Crystal record: BaAl2Te2Se2 (Pnc2)

BaAl2Te2Se2 was modelled from SrAl2Te4 (P4/nbm; itself a constructed crystal) by replacing 50% of the Te by Se in an ordered pattern, then replacing Sr by Ba.

Our DFT code relaxed the cell in r2SCAN, with our DFT code's soft PAW datasets, plane waves to 500 eV, Gaussian smearing of 0.02 eV. That geometry also served for the hybrid HSE06 (our DFT code). A copy was also relaxed with PBEsol (our DFT code).

Computing times, on virtual CPUs of a shared AMD EPYC server
Method | k-points | One run
r2SCAN (our DFT code) | 4×4×4 | 3.2 min on 1 CPU
PBEsol (our DFT code) | 4×4×4 | 76 s on 1 CPU
r2SCAN+D4 (our DFT code) | 4×4×4 | 1.9 min on 2 CPUs
TASK (GPAW) | 4×4×4 | not given
HSE06 (our DFT code) | 2×2×3 | 98 s on 2 CPUs
PBE0 (our DFT code) | 2×2×3 | 2.1 min on 2 CPUs
One run is the wall time to compute the 14-atom cell from scratch, at fixed geometry with those k-points, plus any analysis of its bands, orbitals and charges, which differs between methods.

Spin-orbit coupling is left out of the properties listed below, though the crystal holds Te.

The crystal is orthorhombic (Pnc2). Its primitive cell in extended XYZ format, in Å:
14
Lattice="0 -5.9369 5.9369 0 5.9908 5.9908 -6.4401 0 0" pbc="T T T"
Al 0 -2.946 2.946
Al 0 -2.919 8.91
Al -3.22 -2.873 2.873
Al -3.22 -2.846 8.837
Ba 0 -0.027 0.027
Ba 0 0 5.991
Se -1.566 -1.089 8.89
Se -1.566 3.065 7.107
Se -4.874 -1.116 2.926
Se -4.874 -2.899 7.08
Te -4.778 1.008 8.931
Te -4.778 3.024 5.009
Te -1.662 0.981 2.967
Te -1.662 -2.94 4.982

At 0 K, r2SCAN finds no imaginary vibration at the zone centre, though the machine-learned potential MACE-MPA-0+D3(BJ) finds a vibration that is very soft or unstable.

Property | r2SCAN | HSE06 | PBEsol
Band gap (eV) | 2.73 | 3.10 | 2.09
Formation energy (eV/atom) | −1.290 | n/a | −1.065
Volume per atom (Å³) | 32.72 | n/a | 30.97
Mean static permittivity | 9.3 | n/a | 10.2
Bulk modulus (GPa) | n/a | n/a | 27

In r2SCAN the valence edge is mainly Te p and Se p.